Relaxed surfaces of NbTiSbSnMn4 (P4/mmm)

Miller indices refer to the conventional cell with roughly a = 4.5 Å, c = 6.5 Å. A slab's termination, or an adsorbate's site, needn't be the most stable one. Unless it was free, the lattice is the bulk crystal's, which may come from another functional.

A (001) slab (8 Mn, 2 Nb, 2 Sb, 2 Sn and 2 Ti atoms, net moment 22.8 μB), relaxed in r2SCAN with the first 8 atoms held:
16
Lattice="4.4906 0 0 0 4.4906 0 0 0 26.129" pbc="T T F"
Nb 0 0 10.632
Sn 2.245 2.245 10.632
Mn 2.245 0 12.256
Mn 0 2.245 12.256
Sb 0 0 13.873
Ti 2.245 2.245 13.873
Mn 2.245 0 15.491
Mn 0 2.245 15.491
Sb 0 0 7.397
Ti 2.245 2.245 7.506
Mn 2.245 0 9.005
Mn 0 2.245 9.005
Nb 0 0 17.135
Sn 2.245 2.245 17.133
Mn 2.245 0 18.812
Mn 0 2.245 18.812

A (100) slab (12 Mn, 3 Nb, 3 Sb, 3 Sn and 3 Ti atoms, net moment 34 μB), relaxed in r2SCAN with the first 8 atoms held:
24
Lattice="4.4906 0 0 0 6.4832 0 0 0 26.0065" pbc="T T F"
Sn 2.245 0 11.881
Mn 0 1.624 11.881
Ti 2.245 3.242 11.881
Mn 0 4.859 11.881
Nb 0 0 14.126
Mn 2.245 1.624 14.126
Sb 0 3.242 14.126
Mn 2.245 4.859 14.126
Sn 2.245 0 7.314
Mn 0 1.716 7.348
Mn 0 4.767 7.348
Ti 2.245 3.242 7.461
Nb 0 0 9.61
Mn 2.245 1.626 9.612
Mn 2.245 4.857 9.612
Sb 0 3.242 9.682
Sn 2.245 0 16.315
Mn 0 1.632 16.403
Ti 2.245 3.242 16.423
Mn 0 4.851 16.403
Nb 0 0 18.52
Mn 2.245 1.486 18.667
Sb 0 3.242 18.72
Mn 2.245 4.997 18.667

A (110) slab (16 Mn, 4 Nb, 4 Sb, 4 Sn and 4 Ti atoms, net moment 45 μB), relaxed in r2SCAN with the first 16 atoms held:
32
Lattice="6.3507 0 0 0 6.4832 0 0 0 25.8937" pbc="T T F"
Sn 0 0 10.565
Nb 3.175 0 10.565
Ti 0 3.242 10.565
Sb 3.175 3.242 10.565
Mn 1.588 1.624 12.153
Mn 4.763 1.624 12.153
Mn 1.588 4.859 12.153
Mn 4.763 4.859 12.153
Nb 0 0 13.741
Sn 3.175 0 13.741
Sb 0 3.242 13.741
Ti 3.175 3.242 13.741
Mn 1.588 1.624 15.328
Mn 4.763 1.624 15.328
Mn 1.588 4.859 15.328
Mn 4.763 4.859 15.328
Sn 3.175 0 7.309
Sb 0 3.242 7.38
Nb 0 0 7.49
Ti 3.175 3.242 7.464
Mn 1.593 1.609 8.946
Mn 4.757 1.609 8.946
Mn 1.593 4.874 8.946
Mn 4.757 4.874 8.946
Sn 0 0 16.94
Ti 0 3.242 16.943
Sb 3.175 3.242 16.921
Nb 3.175 0 16.953
Mn 1.581 1.628 18.569
Mn 4.77 1.628 18.569
Mn 1.581 4.855 18.569
Mn 4.77 4.855 18.569

A (112) slab (20 Mn, 5 Nb, 5 Sb, 5 Sn and 5 Ti atoms, net moment 57.5 μB), relaxed in r2SCAN:
40
Lattice="6.3507 0 0 0 9.0754 0 0 0 23.8582" pbc="T T F"
Sb 3.175 0.125 7.35
Mn 1.475 2.423 7.345
Mn 4.876 2.423 7.345
Sn 3.175 4.691 7.297
Mn 1.466 6.931 7.351
Mn 4.885 6.931 7.351
Ti 0 0.129 7.469
Nb 0 4.672 7.513
Mn 1.57 0.154 9.648
Mn 4.78 0.154 9.648
Nb 3.175 2.421 9.628
Mn 1.593 4.691 9.648
Mn 4.757 4.691 9.648
Ti 3.175 6.963 9.622
Sn 0 2.427 9.73
Sb 0 6.959 9.741
Nb 0 0.187 11.929
Sn 3.175 0.187 11.929
Mn 1.653 2.458 11.928
Mn 4.697 2.458 11.928
Ti 0 4.725 11.929
Sb 3.175 4.725 11.929
Mn 1.653 6.992 11.93
Mn 4.697 6.992 11.93
Sb 0 2.491 14.117
Sn 0 7.023 14.128
Mn 1.57 0.221 14.21
Mn 4.78 0.221 14.21
Ti 3.175 2.487 14.237
Mn 1.593 4.76 14.21
Mn 4.757 4.76 14.21
Nb 3.175 7.029 14.23
Nb 0 4.778 16.345
Ti 0 0.246 16.389
Sb 3.175 0.25 16.508
Mn 1.466 2.519 16.507
Mn 4.885 2.519 16.507
Mn 1.475 7.028 16.513
Mn 4.876 7.028 16.513
Sn 3.175 4.759 16.561

A (103) slab (48 Mn, 12 Nb, 12 Sb, 12 Sn and 12 Ti atoms, net moment 135.8 μB), relaxed in r2SCAN:
96
Lattice="8.9812 0 0 0 14.9507 0 0 0 26.4639" pbc="T T F"
Sn 2.192 8.702 7.405
Sb 0.047 1.312 7.511
Mn 4.541 1.455 7.604
Mn 6.69 8.764 7.564
Mn 8.979 4.069 7.895
Mn 2.252 11.416 8.075
Nb 0.046 6.855 8.496
Nb 4.435 6.961 8.508
Ti 2.191 14.355 8.471
Ti 6.757 14.513 8.491
Mn 4.408 9.585 8.846
Mn 6.783 2.117 8.914
Mn 8.975 9.504 8.892
Mn 2.29 1.988 8.987
Sb 4.6 12.422 9.143
Sn 2.33 4.796 9.238
Sn 6.662 4.941 9.172
Sb 8.877 12.283 9.21
Mn 4.478 0.172 9.835
Mn 6.729 7.641 9.836
Mn 0.006 0.009 9.947
Mn 2.251 7.495 9.902
Ti 6.699 10.355 10.146
Nb 4.525 2.888 10.219
Nb 0.042 2.786 10.347
Ti 2.192 10.216 10.376
Mn 2.247 12.933 10.728
Mn 0.013 5.475 10.771
Mn 4.493 5.608 10.823
Mn 6.732 13.075 10.823
Sn 6.735 0.83 11.314
Sb 0.012 8.184 11.347
Sb 4.475 8.314 11.303
Sn 2.238 0.683 11.407
Mn 4.494 11.065 11.637
Mn 6.767 3.581 11.696
Mn 8.9 10.944 11.715
Mn 2.292 3.454 11.764
Ti 2.244 6.193 12.304
Ti 6.755 6.272 12.253
Nb 0.005 13.662 12.323
Nb 4.463 13.722 12.284
Mn 6.739 9.057 12.615
Mn 4.492 1.555 12.685
Mn 0 1.467 12.778
Mn 2.229 8.925 12.781
Sb 0.037 4.186 13.238
Sb 4.527 4.248 13.226
Sn 2.212 11.651 13.201
Sn 6.703 11.734 13.263
Mn 4.491 6.967 13.686
Mn 6.719 14.46 13.683
Mn 0.002 6.879 13.779
Mn 2.248 14.327 13.849
Nb 4.495 9.723 14.141
Ti 2.264 2.162 14.21
Ti 6.735 2.241 14.16
Nb 8.953 9.663 14.18
Mn 6.783 4.98 14.7
Mn 4.409 12.441 14.749
Mn 2.276 4.853 14.768
Mn 0.003 12.32 14.827
Sb 4.503 0.25 15.117
Sn 2.244 7.605 15.15
Sn 6.728 7.751 15.057
Sb 8.965 0.12 15.16
Mn 0.003 2.826 15.641
Mn 2.241 10.31 15.641
Mn 4.504 2.96 15.693
Mn 6.738 10.452 15.736
Nb 4.533 5.648 16.117
Ti 6.682 13.169 16.088
Nb 0.034 5.546 16.245
Ti 2.209 13.03 16.318
Mn 4.497 8.425 16.517
Mn 2.238 0.793 16.628
Mn 6.742 0.939 16.562
Mn 8.968 8.262 16.629
Sn 6.82 3.638 17.226
Sn 2.171 3.494 17.292
Sb 0.109 10.963 17.321
Sb 4.387 11.101 17.254
Mn 2.292 6.317 17.55
Mn 6.781 6.446 17.477
Mn 8.898 13.8 17.618
Mn 4.485 13.881 17.572
Nb 8.925 1.473 17.956
Nb 4.537 1.579 17.968
Ti 2.267 8.872 17.973
Ti 6.681 9.03 17.993
Mn 6.743 11.969 18.389
Mn 4.488 4.366 18.569
Mn 0.05 6.979 18.86
Mn 2.2 14.62 18.9
Sb 4.538 7.123 18.953
Sn 6.683 14.682 19.059

A (211) slab (48 Mn, 12 Nb, 12 Sb, 12 Sn and 12 Ti atoms, net moment 135.3 μB), relaxed in r2SCAN:
96
Lattice="9.0754 0 0 -4.2566 15.019 0 0 0 26.29" pbc="T T F"
Sn 4.7 5.234 7.397
Sb 2.525 12.847 7.464
Mn 0.074 5.339 7.57
Mn -2.034 12.879 7.557
Mn 6.849 0.57 7.944
Mn 4.797 7.992 8.038
Nb 0.27 10.99 8.447
Ti 4.699 10.951 8.447
Nb 6.823 3.389 8.477
Ti 2.326 3.478 8.451
Mn 2.413 6.022 8.756
Mn 6.888 6.111 8.918
Mn 0.247 13.554 8.86
Mn 4.786 13.582 8.939
Sb -1.906 8.993 9.08
Sb 4.493 1.316 9.236
Sn 0.093 1.404 9.182
Sn 2.372 8.829 9.156
Mn 0.021 4.117 9.808
Mn -2.083 11.668 9.816
Mn 4.574 3.991 9.858
Mn 2.438 11.537 9.869
Ti 0.119 6.84 10.114
Nb -2.005 14.383 10.162
Nb 4.579 6.715 10.318
Ti 2.49 14.286 10.296
Mn 4.773 9.43 10.642
Mn 6.828 1.989 10.731
Mn 2.292 2.08 10.78
Mn 0.2 9.576 10.777
Sb 2.305 4.782 11.227
Sn 6.817 4.699 11.303
Sb 4.693 12.143 11.31
Sn 0.185 12.277 11.288
Mn 6.924 7.502 11.528
Mn 4.786 14.928 11.639
Mn 2.314 7.514 11.685
Mn 0.228 15.004 11.735
Nb -0.003 2.667 12.213
Ti 4.559 2.661 12.231
Ti -2.114 10.201 12.19
Nb 2.456 10.177 12.197
Mn 0.028 5.443 12.591
Mn -2.122 12.994 12.569
Mn 4.564 5.373 12.721
Mn 2.445 12.953 12.682
Sb 6.808 0.64 13.149
Sb 0.045 8.129 13.141
Sn 4.665 8.108 13.114
Sn 2.188 0.661 13.176
Mn 2.29 3.396 13.569
Mn 0.152 10.834 13.608
Mn 6.825 3.326 13.699
Mn 4.719 10.794 13.721
Ti 2.294 6.108 14.059
Nb 6.856 6.102 14.077
Nb 0.141 13.611 14.093
Ti 4.71 13.587 14.1
Mn 4.54 1.255 14.605
Mn 2.369 8.784 14.555
Mn -2.189 8.86 14.651
Mn -0.07 1.267 14.762
Sn 0.036 4.07 14.987
Sn 2.412 11.511 15.002
Sb -2.096 11.645 14.98
Sb 4.549 3.987 15.063
Mn 4.562 6.689 15.51
Mn 2.396 14.212 15.513
Mn 0.025 6.78 15.559
Mn -2.176 14.358 15.648
Nb 2.274 2.054 15.972
Ti 0.107 9.502 15.994
Nb 4.602 9.405 16.128
Ti 6.735 1.929 16.176
Mn 2.28 4.778 16.432
Mn 0.159 12.251 16.421
Mn 6.833 4.652 16.482
Mn 4.68 12.12 16.475
Sn 6.76 7.365 17.108
Sb 2.361 7.453 17.054
Sn 0.225 14.959 17.134
Sb 4.503 14.795 17.21
Mn -0.034 2.658 17.372
Mn -2.189 10.205 17.351
Mn 2.35 10.234 17.43
Mn 4.441 2.747 17.534
Ti 4.527 5.291 17.839
Nb 0.03 5.38 17.813
Ti -2.102 12.836 17.843
Nb 2.327 12.798 17.843
Mn 2.056 0.777 18.252
Mn 0.004 8.199 18.346
Mn 6.78 3.43 18.72
Mn 4.631 10.909 18.733
Sb 0.072 10.941 18.826
Sn 2.153 3.535 18.893
